Relaxed structures from a DFT study of these cases:
- a 2-atom Au cluster on bare TiC(100)
- a single Au adatom on bare TiC(100)
- a 3-atom Au cluster on bare TiC(100)
- a 4-atom Au cluster on bare TiC(100)
- a 5-atom Au cluster on bare TiC(100)
- a 6-atom Au cluster on bare TiC(100)

They can include metastable forms and reference structures, such as a clean host or a free molecule. Learned potentials proposed many of the starting structures, and made any amorphous part.

A slab (AuC52Ti52), relaxed in r2SCAN+rVV10 with the first 52 atoms held:
105
Lattice="11.0156 0 0 0 11.0156 0 0 0 25" pbc="T T F"
C 0 0 2
Ti 2.118 0.424 2
C 4.237 0.847 2
Ti 6.355 1.271 2
C 8.474 1.695 2
Ti 10.592 2.118 2
C 1.695 2.542 2
Ti 3.813 2.966 2
C 5.932 3.389 2
Ti 8.05 3.813 2
C 10.168 4.237 2
Ti 1.271 4.66 2
C 3.389 5.084 2
Ti 5.508 5.508 2
C 7.626 5.932 2
Ti 9.745 6.355 2
C 0.847 6.779 2
Ti 2.966 7.202 2
C 5.084 7.626 2
Ti 7.202 8.05 2
C 9.321 8.474 2
Ti 0.424 8.897 2
C 2.542 9.321 2
Ti 4.66 9.745 2
C 6.779 10.168 2
Ti 8.897 10.592 2
Ti 0 0 4.16
C 2.118 0.424 4.16
Ti 4.237 0.847 4.16
C 6.355 1.271 4.16
Ti 8.474 1.695 4.16
C 10.592 2.118 4.16
Ti 1.695 2.542 4.16
C 3.813 2.966 4.16
Ti 5.932 3.389 4.16
C 8.05 3.813 4.16
Ti 10.168 4.237 4.16
C 1.271 4.66 4.16
Ti 3.389 5.084 4.16
C 5.508 5.508 4.16
Ti 7.626 5.932 4.16
C 9.745 6.355 4.16
Ti 0.847 6.779 4.16
C 2.966 7.202 4.16
Ti 5.084 7.626 4.16
C 7.202 8.05 4.16
Ti 9.321 8.474 4.16
C 0.424 8.897 4.16
Ti 2.542 9.321 4.16
C 4.66 9.745 4.16
Ti 6.779 10.168 4.16
C 8.897 10.592 4.16
Ti 2.12 0.417 6.293
C 4.238 0.846 6.318
Ti 6.356 1.269 6.295
C 8.473 1.694 6.318
Ti 10.59 2.116 6.299
C 1.694 2.545 6.33
Ti 3.816 2.963 6.299
C 5.934 3.389 6.319
Ti 8.043 3.811 6.293
C 10.171 4.237 6.33
Ti 1.271 4.66 6.291
C 3.386 5.084 6.33
Ti 5.514 5.51 6.293
C 7.624 5.932 6.319
Ti 9.742 6.358 6.299
C 0.848 6.776 6.33
Ti 2.968 7.205 6.299
C 5.085 7.627 6.318
Ti 7.202 8.052 6.295
C 9.32 8.475 6.318
Ti 0.422 8.904 6.293
C 2.542 9.323 6.319
Ti 4.662 9.745 6.295
C 6.779 10.168 6.318
Ti 8.895 10.591 6.295
C 0 11.013 6.319
Ti 11.01 -0.001 8.397
Ti 4.244 0.844 8.396
Ti 8.47 1.687 8.396
Ti 1.704 2.497 8.401
Ti 5.933 3.383 8.397
Ti 10.124 4.228 8.401
Ti 3.434 5.093 8.401
Ti 7.625 5.938 8.397
Ti 0.838 6.824 8.401
Ti 5.088 7.634 8.396
Ti 9.313 8.477 8.396
Ti 2.548 9.322 8.397
Ti 6.779 10.168 8.398
C 2.119 0.424 8.502
C 6.357 1.269 8.502
C 10.584 2.105 8.499
C 3.826 2.958 8.499
C 8.05 3.812 8.502
C 1.271 4.66 8.508
C 5.508 5.508 8.502
C 9.732 6.363 8.499
C 2.974 7.216 8.499
C 7.201 8.052 8.502
C 0.423 8.897 8.502
C 4.663 9.746 8.502
C 8.895 10.59 8.502
Au 1.268 4.664 10.526

A slab (AuC52Ti52), relaxed in RPBE with the first 52 atoms held:
105
Lattice="11.0156 0 0 0 11.0156 0 0 0 25" pbc="T T F"
C 0 0 2
Ti 2.118 0.424 2
C 4.237 0.847 2
Ti 6.355 1.271 2
C 8.474 1.695 2
Ti 10.592 2.118 2
C 1.695 2.542 2
Ti 3.813 2.966 2
C 5.932 3.389 2
Ti 8.05 3.813 2
C 10.168 4.237 2
Ti 1.271 4.66 2
C 3.389 5.084 2
Ti 5.508 5.508 2
C 7.626 5.932 2
Ti 9.745 6.355 2
C 0.847 6.779 2
Ti 2.966 7.202 2
C 5.084 7.626 2
Ti 7.202 8.05 2
C 9.321 8.474 2
Ti 0.424 8.897 2
C 2.542 9.321 2
Ti 4.66 9.745 2
C 6.779 10.168 2
Ti 8.897 10.592 2
Ti 0 0 4.16
C 2.118 0.424 4.16
Ti 4.237 0.847 4.16
C 6.355 1.271 4.16
Ti 8.474 1.695 4.16
C 10.592 2.118 4.16
Ti 1.695 2.542 4.16
C 3.813 2.966 4.16
Ti 5.932 3.389 4.16
C 8.05 3.813 4.16
Ti 10.168 4.237 4.16
C 1.271 4.66 4.16
Ti 3.389 5.084 4.16
C 5.508 5.508 4.16
Ti 7.626 5.932 4.16
C 9.745 6.355 4.16
Ti 0.847 6.779 4.16
C 2.966 7.202 4.16
Ti 5.084 7.626 4.16
C 7.202 8.05 4.16
Ti 9.321 8.474 4.16
C 0.424 8.897 4.16
Ti 2.542 9.321 4.16
C 4.66 9.745 4.16
Ti 6.779 10.168 4.16
C 8.897 10.592 4.16
Ti 2.12 0.419 6.319
C 4.238 0.846 6.347
Ti 6.356 1.269 6.321
C 8.473 1.694 6.347
Ti 10.59 2.117 6.326
Ti 3.814 2.964 6.326
C 5.934 3.389 6.348
Ti 8.045 3.812 6.319
Ti 1.271 4.66 6.311
Ti 5.513 5.509 6.319
C 7.624 5.932 6.348
Ti 9.743 6.357 6.326
Ti 2.967 7.204 6.326
C 5.085 7.627 6.347
Ti 7.202 8.052 6.321
C 9.32 8.475 6.346
Ti 0.422 8.902 6.319
C 2.542 9.323 6.348
Ti 4.662 9.745 6.321
C 6.779 10.168 6.346
Ti 8.896 10.591 6.321
C 0 11.014 6.348
C 1.694 2.547 6.36
C 10.173 4.237 6.36
C 3.385 5.083 6.36
C 0.848 6.774 6.36
Ti 4.243 0.844 8.449
Ti 8.47 1.688 8.449
Ti 5.088 7.632 8.449
Ti 9.315 8.477 8.449
Ti 1.702 2.503 8.46
Ti 5.933 3.384 8.45
Ti 10.13 4.229 8.46
Ti 3.428 5.092 8.46
Ti 7.625 5.937 8.45
Ti 0.84 6.817 8.46
Ti 2.547 9.322 8.45
Ti 6.779 10.168 8.452
Ti 11.01 11.014 8.45
C 2.119 0.423 8.576
C 6.357 1.269 8.575
C 10.584 2.104 8.566
C 3.827 2.958 8.566
C 8.049 3.812 8.576
C 1.271 4.66 8.615
C 5.508 5.509 8.576
C 9.731 6.363 8.566
C 2.974 7.216 8.566
C 7.201 8.052 8.575
C 0.423 8.898 8.576
C 4.663 9.746 8.575
C 8.895 10.59 8.575
Au 1.268 4.661 10.686

A slab (AuC52Ti52), relaxed in PBEsol with the first 52 atoms held:
105
Lattice="11.0156 0 0 0 11.0156 0 0 0 25" pbc="T T F"
C 0 0 2
Ti 2.118 0.424 2
C 4.237 0.847 2
Ti 6.355 1.271 2
C 8.474 1.695 2
Ti 10.592 2.118 2
C 1.695 2.542 2
Ti 3.813 2.966 2
C 5.932 3.389 2
Ti 8.05 3.813 2
C 10.168 4.237 2
Ti 1.271 4.66 2
C 3.389 5.084 2
Ti 5.508 5.508 2
C 7.626 5.932 2
Ti 9.745 6.355 2
C 0.847 6.779 2
Ti 2.966 7.202 2
C 5.084 7.626 2
Ti 7.202 8.05 2
C 9.321 8.474 2
Ti 0.424 8.897 2
C 2.542 9.321 2
Ti 4.66 9.745 2
C 6.779 10.168 2
Ti 8.897 10.592 2
Ti 0 0 4.16
C 2.118 0.424 4.16
Ti 4.237 0.847 4.16
C 6.355 1.271 4.16
Ti 8.474 1.695 4.16
C 10.592 2.118 4.16
Ti 1.695 2.542 4.16
C 3.813 2.966 4.16
Ti 5.932 3.389 4.16
C 8.05 3.813 4.16
Ti 10.168 4.237 4.16
C 1.271 4.66 4.16
Ti 3.389 5.084 4.16
C 5.508 5.508 4.16
Ti 7.626 5.932 4.16
C 9.745 6.355 4.16
Ti 0.847 6.779 4.16
C 2.966 7.202 4.16
Ti 5.084 7.626 4.16
C 7.202 8.05 4.16
Ti 9.321 8.474 4.16
C 0.424 8.897 4.16
Ti 2.542 9.321 4.16
C 4.66 9.745 4.16
Ti 6.779 10.168 4.16
C 8.897 10.592 4.16
Ti 2.12 0.417 6.271
C 4.238 0.846 6.293
Ti 6.356 1.269 6.273
C 8.473 1.694 6.293
Ti 10.589 2.116 6.276
C 1.695 2.544 6.304
Ti 3.816 2.963 6.276
C 5.934 3.389 6.294
Ti 8.044 3.811 6.271
C 10.17 4.237 6.304
Ti 1.271 4.66 6.274
C 3.388 5.084 6.304
Ti 5.514 5.51 6.271
C 7.624 5.932 6.294
Ti 9.742 6.358 6.276
C 0.847 6.777 6.304
Ti 2.968 7.205 6.276
C 5.085 7.627 6.293
Ti 7.202 8.052 6.273
C 9.32 8.475 6.293
Ti 0.422 8.903 6.271
C 2.542 9.323 6.294
Ti 4.662 9.745 6.273
C 6.779 10.168 6.292
Ti 8.895 10.591 6.273
C 0 11.014 6.294
Ti 4.244 0.844 8.352
Ti 8.47 1.688 8.352
Ti 1.703 2.499 8.358
Ti 5.933 3.384 8.352
Ti 10.125 4.228 8.358
Ti 3.432 5.093 8.358
Ti 7.625 5.937 8.352
Ti 0.839 6.822 8.358
Ti 5.088 7.633 8.352
Ti 9.314 8.477 8.352
Ti 2.548 9.322 8.352
Ti 6.779 10.168 8.354
Ti 11.01 11.014 8.352
C 2.119 0.423 8.464
C 6.357 1.269 8.464
C 10.584 2.105 8.461
C 3.827 2.958 8.461
C 8.049 3.812 8.464
C 1.271 4.66 8.457
C 5.509 5.509 8.464
C 9.731 6.363 8.461
C 2.974 7.216 8.461
C 7.2 8.052 8.464
C 0.423 8.898 8.464
C 4.663 9.747 8.464
C 8.895 10.59 8.464
Au 1.27 4.663 10.467

A slab (Au2C52Ti52), relaxed in r2SCAN+rVV10 with the first 52 atoms held:
106
Lattice="11.0156 0 0 0 11.0156 0 0 0 25" pbc="T T F"
C 0 0 2
Ti 2.118 0.424 2
C 4.237 0.847 2
Ti 6.355 1.271 2
C 8.474 1.695 2
Ti 10.592 2.118 2
C 1.695 2.542 2
Ti 3.813 2.966 2
C 5.932 3.389 2
Ti 8.05 3.813 2
C 10.168 4.237 2
Ti 1.271 4.66 2
C 3.389 5.084 2
Ti 5.508 5.508 2
C 7.626 5.932 2
Ti 9.745 6.355 2
C 0.847 6.779 2
Ti 2.966 7.202 2
C 5.084 7.626 2
Ti 7.202 8.05 2
C 9.321 8.474 2
Ti 0.424 8.897 2
C 2.542 9.321 2
Ti 4.66 9.745 2
C 6.779 10.168 2
Ti 8.897 10.592 2
Ti 0 0 4.16
C 2.118 0.424 4.16
Ti 4.237 0.847 4.16
C 6.355 1.271 4.16
Ti 8.474 1.695 4.16
C 10.592 2.118 4.16
Ti 1.695 2.542 4.16
C 3.813 2.966 4.16
Ti 5.932 3.389 4.16
C 8.05 3.813 4.16
Ti 10.168 4.237 4.16
C 1.271 4.66 4.16
Ti 3.389 5.084 4.16
C 5.508 5.508 4.16
Ti 7.626 5.932 4.16
C 9.745 6.355 4.16
Ti 0.847 6.779 4.16
C 2.966 7.202 4.16
Ti 5.084 7.626 4.16
C 7.202 8.05 4.16
Ti 9.321 8.474 4.16
C 0.424 8.897 4.16
Ti 2.542 9.321 4.16
C 4.66 9.745 4.16
Ti 6.779 10.168 4.16
C 8.897 10.592 4.16
C 0.001 0.002 6.316
Ti 2.118 0.424 6.295
C 4.236 0.846 6.316
Ti 6.354 1.267 6.292
C 8.475 1.69 6.312
Ti 10.595 2.116 6.292
C 1.696 2.541 6.317
Ti 3.813 2.965 6.298
C 5.928 3.39 6.324
Ti 8.05 3.813 6.3
C 10.172 4.239 6.325
Ti 1.272 4.66 6.299
C 3.39 5.084 6.326
Ti 5.506 5.507 6.304
C 7.626 5.932 6.303
Ti 9.746 6.356 6.304
C 0.847 6.779 6.326
Ti 2.965 7.203 6.299
C 5.08 7.625 6.325
Ti 7.202 8.05 6.3
C 9.325 8.473 6.324
Ti 0.424 8.898 6.298
C 2.541 9.322 6.317
Ti 4.657 9.747 6.292
C 6.777 10.173 6.312
Ti 8.899 10.596 6.292
Ti 0.003 0.002 8.398
Ti 4.234 0.845 8.398
Ti 8.473 1.695 8.39
Ti 1.698 2.537 8.398
Ti 5.93 3.36 8.406
Ti 10.18 4.21 8.406
Ti 3.374 5.078 8.408
Ti 7.626 5.933 8.389
Ti 0.863 6.785 8.408
Ti 5.072 7.653 8.406
Ti 9.323 8.504 8.406
Ti 2.539 9.326 8.398
Ti 6.779 10.168 8.39
C 2.118 0.424 8.501
C 6.352 1.271 8.498
C 10.596 2.117 8.499
C 3.81 2.955 8.502
C 8.057 3.78 8.455
C 1.276 4.652 8.507
C 5.472 5.5 8.544
C 9.781 6.363 8.544
C 2.961 7.21 8.507
C 7.196 8.082 8.456
C 0.427 8.908 8.501
C 4.657 9.746 8.499
C 8.901 10.592 8.498
Au 6.305 5.66 10.601
Au 8.951 6.193 10.601

A slab (Au2C52Ti52, net moment 0.9 μB), relaxed in r2SCAN+rVV10 with the first 52 atoms held:
106
Lattice="11.0156 0 0 0 11.0156 0 0 0 25" pbc="T T F"
C 0 0 2
Ti 2.118 0.424 2
C 4.237 0.847 2
Ti 6.355 1.271 2
C 8.474 1.695 2
Ti 10.592 2.118 2
C 1.695 2.542 2
Ti 3.813 2.966 2
C 5.932 3.389 2
Ti 8.05 3.813 2
C 10.168 4.237 2
Ti 1.271 4.66 2
C 3.389 5.084 2
Ti 5.508 5.508 2
C 7.626 5.932 2
Ti 9.745 6.355 2
C 0.847 6.779 2
Ti 2.966 7.202 2
C 5.084 7.626 2
Ti 7.202 8.05 2
C 9.321 8.474 2
Ti 0.424 8.897 2
C 2.542 9.321 2
Ti 4.66 9.745 2
C 6.779 10.168 2
Ti 8.897 10.592 2
Ti 0 0 4.16
C 2.118 0.424 4.16
Ti 4.237 0.847 4.16
C 6.355 1.271 4.16
Ti 8.474 1.695 4.16
C 10.592 2.118 4.16
Ti 1.695 2.542 4.16
C 3.813 2.966 4.16
Ti 5.932 3.389 4.16
C 8.05 3.813 4.16
Ti 10.168 4.237 4.16
C 1.271 4.66 4.16
Ti 3.389 5.084 4.16
C 5.508 5.508 4.16
Ti 7.626 5.932 4.16
C 9.745 6.355 4.16
Ti 0.847 6.779 4.16
C 2.966 7.202 4.16
Ti 5.084 7.626 4.16
C 7.202 8.05 4.16
Ti 9.321 8.474 4.16
C 0.424 8.897 4.16
Ti 2.542 9.321 4.16
C 4.66 9.745 4.16
Ti 6.779 10.168 4.16
C 8.897 10.592 4.16
Ti 2.123 0.417 6.294
C 4.239 0.846 6.317
Ti 6.354 1.268 6.292
C 8.473 1.693 6.325
Ti 10.592 2.119 6.311
C 1.695 2.542 6.335
Ti 3.82 2.964 6.295
C 5.932 3.389 6.319
Ti 8.044 3.815 6.295
C 10.168 4.236 6.335
Ti 1.271 4.66 6.31
C 3.39 5.086 6.325
Ti 5.51 5.51 6.292
C 7.624 5.933 6.317
Ti 9.74 6.362 6.294
C 0.848 6.78 6.326
Ti 2.969 7.205 6.294
C 5.085 7.628 6.315
Ti 7.2 8.051 6.293
C 9.32 8.472 6.317
Ti 0.424 8.897 6.292
C 2.543 9.323 6.317
Ti 4.663 9.744 6.293
C 6.778 10.167 6.315
Ti 8.894 10.589 6.294
C 0 11.014 6.326
Ti 4.247 0.839 8.395
Ti 8.441 1.677 8.398
Ti 1.747 2.507 8.412
Ti 5.931 3.389 8.396
Ti 10.116 4.272 8.412
Ti 3.422 5.102 8.398
Ti 7.616 5.94 8.395
Ti 0.852 6.813 8.399
Ti 5.086 7.633 8.395
Ti 9.312 8.474 8.396
Ti 2.551 9.321 8.396
Ti 6.777 10.162 8.395
Ti 11.011 10.982 8.399
C 2.13 0.42 8.496
C 6.353 1.267 8.5
C 10.565 2.077 8.483
C 3.823 2.96 8.495
C 8.04 3.819 8.495
C 1.298 4.702 8.483
C 5.51 5.512 8.5
C 9.733 6.359 8.496
C 2.977 7.219 8.498
C 7.199 8.049 8.5
C 0.424 8.897 8.499
C 4.664 9.745 8.5
C 8.886 10.575 8.498
Au 10.694 2.277 10.549
Au 1.165 4.505 10.549

A slab (Au2C52Ti52), relaxed in r2SCAN+rVV10 with the first 52 atoms held:
106
Lattice="11.0156 0 0 0 11.0156 0 0 0 25" pbc="T T F"
C 0 0 2
Ti 2.118 0.424 2
C 4.237 0.847 2
Ti 6.355 1.271 2
C 8.474 1.695 2
Ti 10.592 2.118 2
C 1.695 2.542 2
Ti 3.813 2.966 2
C 5.932 3.389 2
Ti 8.05 3.813 2
C 10.168 4.237 2
Ti 1.271 4.66 2
C 3.389 5.084 2
Ti 5.508 5.508 2
C 7.626 5.932 2
Ti 9.745 6.355 2
C 0.847 6.779 2
Ti 2.966 7.202 2
C 5.084 7.626 2
Ti 7.202 8.05 2
C 9.321 8.474 2
Ti 0.424 8.897 2
C 2.542 9.321 2
Ti 4.66 9.745 2
C 6.779 10.168 2
Ti 8.897 10.592 2
Ti 0 0 4.16
C 2.118 0.424 4.16
Ti 4.237 0.847 4.16
C 6.355 1.271 4.16
Ti 8.474 1.695 4.16
C 10.592 2.118 4.16
Ti 1.695 2.542 4.16
C 3.813 2.966 4.16
Ti 5.932 3.389 4.16
C 8.05 3.813 4.16
Ti 10.168 4.237 4.16
C 1.271 4.66 4.16
Ti 3.389 5.084 4.16
C 5.508 5.508 4.16
Ti 7.626 5.932 4.16
C 9.745 6.355 4.16
Ti 0.847 6.779 4.16
C 2.966 7.202 4.16
Ti 5.084 7.626 4.16
C 7.202 8.05 4.16
Ti 9.321 8.474 4.16
C 0.424 8.897 4.16
Ti 2.542 9.321 4.16
C 4.66 9.745 4.16
Ti 6.779 10.168 4.16
C 8.897 10.592 4.16
C 11.014 0 6.318
Ti 2.118 0.425 6.296
C 4.237 0.848 6.318
Ti 6.356 1.271 6.296
C 8.474 1.695 6.318
Ti 10.591 2.118 6.296
C 1.694 2.541 6.318
Ti 3.814 2.964 6.296
C 5.933 3.389 6.318
Ti 8.05 3.812 6.296
C 10.168 4.236 6.318
Ti 1.269 4.659 6.298
C 3.39 5.081 6.324
Ti 5.509 5.506 6.298
C 7.627 5.931 6.318
Ti 9.743 6.355 6.296
C 0.844 6.778 6.324
Ti 2.966 7.202 6.323
C 5.088 7.627 6.324
Ti 7.204 8.05 6.296
C 9.32 8.474 6.318
Ti 0.422 8.899 6.298
C 2.541 9.324 6.324
Ti 4.662 9.746 6.298
C 6.779 10.169 6.318
Ti 8.897 10.593 6.296
Ti 11.011 0.001 8.398
Ti 4.24 0.849 8.399
Ti 8.474 1.694 8.399
Ti 1.691 2.54 8.399
Ti 5.936 3.388 8.398
Ti 10.167 4.232 8.398
Ti 3.395 5.059 8.408
Ti 7.628 5.928 8.399
Ti 0.822 6.774 8.408
C 2.966 7.203 8.442
Ti 5.109 7.631 8.408
Ti 9.319 8.477 8.399
Ti 2.537 9.346 8.408
Ti 6.78 10.173 8.398
C 2.118 0.424 8.496
C 6.357 1.273 8.499
C 10.59 2.117 8.5
C 3.814 2.966 8.497
C 8.052 3.812 8.499
C 1.265 4.65 8.498
C 5.518 5.502 8.498
C 9.744 6.355 8.497
C 7.203 8.051 8.496
C 0.414 8.903 8.498
C 4.666 9.754 8.499
C 8.896 10.594 8.499
Au 2.962 7.195 10.502
Au 2.955 7.181 12.989

A slab (Au2C52Ti52), relaxed in r2SCAN+rVV10 with the first 52 atoms held:
106
Lattice="11.0156 0 0 0 11.0156 0 0 0 25" pbc="T T F"
C 0 0 2
Ti 2.118 0.424 2
C 4.237 0.847 2
Ti 6.355 1.271 2
C 8.474 1.695 2
Ti 10.592 2.118 2
C 1.695 2.542 2
Ti 3.813 2.966 2
C 5.932 3.389 2
Ti 8.05 3.813 2
C 10.168 4.237 2
Ti 1.271 4.66 2
C 3.389 5.084 2
Ti 5.508 5.508 2
C 7.626 5.932 2
Ti 9.745 6.355 2
C 0.847 6.779 2
Ti 2.966 7.202 2
C 5.084 7.626 2
Ti 7.202 8.05 2
C 9.321 8.474 2
Ti 0.424 8.897 2
C 2.542 9.321 2
Ti 4.66 9.745 2
C 6.779 10.168 2
Ti 8.897 10.592 2
Ti 0 0 4.16
C 2.118 0.424 4.16
Ti 4.237 0.847 4.16
C 6.355 1.271 4.16
Ti 8.474 1.695 4.16
C 10.592 2.118 4.16
Ti 1.695 2.542 4.16
C 3.813 2.966 4.16
Ti 5.932 3.389 4.16
C 8.05 3.813 4.16
Ti 10.168 4.237 4.16
C 1.271 4.66 4.16
Ti 3.389 5.084 4.16
C 5.508 5.508 4.16
Ti 7.626 5.932 4.16
C 9.745 6.355 4.16
Ti 0.847 6.779 4.16
C 2.966 7.202 4.16
Ti 5.084 7.626 4.16
C 7.202 8.05 4.16
Ti 9.321 8.474 4.16
C 0.424 8.897 4.16
Ti 2.542 9.321 4.16
C 4.66 9.745 4.16
Ti 6.779 10.168 4.16
C 8.897 10.592 4.16
C 0.001 0 6.317
Ti 2.119 0.423 6.296
C 4.236 0.846 6.317
Ti 6.354 1.27 6.3
C 8.475 1.692 6.323
Ti 10.593 2.116 6.298
C 1.696 2.542 6.318
Ti 3.812 2.965 6.296
C 5.928 3.389 6.323
Ti 8.049 3.812 6.321
C 10.171 4.238 6.324
Ti 1.273 4.661 6.296
C 3.388 5.085 6.318
Ti 5.506 5.509 6.298
C 7.626 5.934 6.324
Ti 9.746 6.357 6.297
C 0.847 6.78 6.317
Ti 2.965 7.204 6.296
C 5.083 7.626 6.317
Ti 7.202 8.052 6.296
C 9.322 8.474 6.318
Ti 0.425 8.898 6.296
C 2.542 9.321 6.317
Ti 4.659 9.744 6.295
C 6.778 10.167 6.317
Ti 8.898 10.59 6.296
Ti 4.235 0.842 8.398
Ti 8.48 1.668 8.412
Ti 1.697 2.538 8.399
Ti 5.904 3.385 8.411
C 8.055 3.821 8.446
Ti 10.193 4.242 8.406
Ti 3.387 5.088 8.399
Ti 7.622 5.957 8.406
Ti 0.849 6.783 8.399
Ti 5.079 7.627 8.398
Ti 9.324 8.475 8.399
Ti 2.542 9.32 8.399
Ti 6.774 10.166 8.399
Ti 0.005 11.014 8.399
C 2.12 0.422 8.499
C 6.348 1.258 8.494
C 10.602 2.113 8.498
C 3.812 2.965 8.496
C 1.272 4.662 8.497
C 5.498 5.513 8.498
C 9.749 6.364 8.5
C 2.964 7.204 8.499
C 7.202 8.051 8.497
C 0.425 8.899 8.499
C 4.659 9.743 8.499
C 8.899 10.591 8.496
Au 7.969 3.686 10.505
Au 7.81 3.434 12.973

A slab (Au2C52Ti52), relaxed in RPBE with the first 52 atoms held:
106
Lattice="11.0156 0 0 0 11.0156 0 0 0 25" pbc="T T F"
C 0 0 2
Ti 2.118 0.424 2
C 4.237 0.847 2
Ti 6.355 1.271 2
C 8.474 1.695 2
Ti 10.592 2.118 2
C 1.695 2.542 2
Ti 3.813 2.966 2
C 5.932 3.389 2
Ti 8.05 3.813 2
C 10.168 4.237 2
Ti 1.271 4.66 2
C 3.389 5.084 2
Ti 5.508 5.508 2
C 7.626 5.932 2
Ti 9.745 6.355 2
C 0.847 6.779 2
Ti 2.966 7.202 2
C 5.084 7.626 2
Ti 7.202 8.05 2
C 9.321 8.474 2
Ti 0.424 8.897 2
C 2.542 9.321 2
Ti 4.66 9.745 2
C 6.779 10.168 2
Ti 8.897 10.592 2
Ti 0 0 4.16
C 2.118 0.424 4.16
Ti 4.237 0.847 4.16
C 6.355 1.271 4.16
Ti 8.474 1.695 4.16
C 10.592 2.118 4.16
Ti 1.695 2.542 4.16
C 3.813 2.966 4.16
Ti 5.932 3.389 4.16
C 8.05 3.813 4.16
Ti 10.168 4.237 4.16
C 1.271 4.66 4.16
Ti 3.389 5.084 4.16
C 5.508 5.508 4.16
Ti 7.626 5.932 4.16
C 9.745 6.355 4.16
Ti 0.847 6.779 4.16
C 2.966 7.202 4.16
Ti 5.084 7.626 4.16
C 7.202 8.05 4.16
Ti 9.321 8.474 4.16
C 0.424 8.897 4.16
Ti 2.542 9.321 4.16
C 4.66 9.745 4.16
Ti 6.779 10.168 4.16
C 8.897 10.592 4.16
C 0.001 0.002 6.345
Ti 2.118 0.424 6.319
C 4.236 0.846 6.345
Ti 6.354 1.267 6.317
C 8.475 1.69 6.339
Ti 10.595 2.116 6.317
C 1.696 2.541 6.345
Ti 3.813 2.965 6.323
Ti 8.05 3.815 6.33
Ti 1.272 4.66 6.324
Ti 5.508 5.508 6.331
C 7.626 5.932 6.343
Ti 9.744 6.355 6.331
Ti 2.965 7.203 6.324
Ti 7.202 8.048 6.33
Ti 0.424 8.898 6.323
C 2.541 9.322 6.345
Ti 4.657 9.747 6.317
C 6.777 10.173 6.339
Ti 8.899 10.596 6.317
C 5.928 3.391 6.354
C 10.172 4.239 6.354
C 3.391 5.084 6.355
C 0.846 6.779 6.355
C 5.081 7.624 6.354
C 9.325 8.472 6.354
Ti 0.003 0.002 8.45
Ti 4.234 0.845 8.45
Ti 8.473 1.695 8.441
Ti 1.697 2.537 8.45
Ti 2.54 9.327 8.45
Ti 6.779 10.169 8.441
Ti 5.929 3.359 8.458
C 8.057 3.78 8.53
Ti 10.181 4.21 8.459
Ti 3.374 5.078 8.46
Ti 7.626 5.932 8.471
Ti 0.863 6.785 8.46
Ti 5.072 7.653 8.458
C 7.196 8.082 8.53
Ti 9.323 8.504 8.458
C 2.118 0.424 8.574
C 6.352 1.27 8.57
C 10.596 2.116 8.572
C 3.809 2.955 8.572
C 1.277 4.652 8.578
C 5.474 5.501 8.635
C 9.778 6.362 8.635
C 2.96 7.211 8.578
C 0.428 8.908 8.572
C 4.657 9.747 8.572
C 8.9 10.592 8.57
Au 6.275 5.656 10.752
Au 8.979 6.202 10.751

A slab (Au2C52Ti52), relaxed in PBEsol with the first 52 atoms held:
106
Lattice="11.0156 0 0 0 11.0156 0 0 0 25" pbc="T T F"
C 0 0 2
Ti 2.118 0.424 2
C 4.237 0.847 2
Ti 6.355 1.271 2
C 8.474 1.695 2
Ti 10.592 2.118 2
C 1.695 2.542 2
Ti 3.813 2.966 2
C 5.932 3.389 2
Ti 8.05 3.813 2
C 10.168 4.237 2
Ti 1.271 4.66 2
C 3.389 5.084 2
Ti 5.508 5.508 2
C 7.626 5.932 2
Ti 9.745 6.355 2
C 0.847 6.779 2
Ti 2.966 7.202 2
C 5.084 7.626 2
Ti 7.202 8.05 2
C 9.321 8.474 2
Ti 0.424 8.897 2
C 2.542 9.321 2
Ti 4.66 9.745 2
C 6.779 10.168 2
Ti 8.897 10.592 2
Ti 0 0 4.16
C 2.118 0.424 4.16
Ti 4.237 0.847 4.16
C 6.355 1.271 4.16
Ti 8.474 1.695 4.16
C 10.592 2.118 4.16
Ti 1.695 2.542 4.16
C 3.813 2.966 4.16
Ti 5.932 3.389 4.16
C 8.05 3.813 4.16
Ti 10.168 4.237 4.16
C 1.271 4.66 4.16
Ti 3.389 5.084 4.16
C 5.508 5.508 4.16
Ti 7.626 5.932 4.16
C 9.745 6.355 4.16
Ti 0.847 6.779 4.16
C 2.966 7.202 4.16
Ti 5.084 7.626 4.16
C 7.202 8.05 4.16
Ti 9.321 8.474 4.16
C 0.424 8.897 4.16
Ti 2.542 9.321 4.16
C 4.66 9.745 4.16
Ti 6.779 10.168 4.16
C 8.897 10.592 4.16
C 0.001 0.002 6.292
Ti 2.118 0.424 6.272
C 4.236 0.846 6.291
Ti 6.354 1.266 6.27
C 8.475 1.69 6.288
Ti 10.595 2.116 6.27
C 1.696 2.541 6.292
Ti 3.813 2.965 6.276
C 5.928 3.39 6.3
Ti 8.05 3.812 6.276
C 10.172 4.238 6.301
Ti 1.272 4.66 6.277
C 3.39 5.084 6.301
Ti 5.505 5.507 6.285
C 7.626 5.932 6.276
Ti 9.748 6.356 6.285
C 0.847 6.779 6.301
Ti 2.965 7.203 6.277
C 5.08 7.625 6.301
Ti 7.202 8.051 6.276
C 9.325 8.473 6.3
Ti 0.424 8.898 6.276
C 2.541 9.322 6.292
Ti 4.657 9.747 6.27
C 6.777 10.172 6.288
Ti 8.899 10.597 6.27
Ti 8.473 1.694 8.346
Ti 7.626 5.932 8.336
Ti 6.779 10.169 8.346
Ti 0.003 0.002 8.353
Ti 4.234 0.846 8.353
Ti 1.697 2.536 8.353
Ti 5.929 3.359 8.362
C 8.057 3.778 8.423
Ti 10.18 4.209 8.363
Ti 3.373 5.078 8.364
Ti 0.864 6.785 8.364
Ti 5.072 7.654 8.363
C 7.195 8.084 8.423
Ti 9.323 8.504 8.362
Ti 2.54 9.327 8.353
C 2.118 0.424 8.463
C 6.351 1.27 8.46
C 10.596 2.116 8.462
C 3.809 2.954 8.464
C 1.276 4.652 8.469
C 5.469 5.5 8.512
C 9.784 6.363 8.512
C 2.961 7.211 8.469
C 0.428 8.909 8.464
C 4.656 9.747 8.462
C 8.901 10.593 8.46
Au 6.304 5.662 10.526
Au 8.95 6.195 10.526
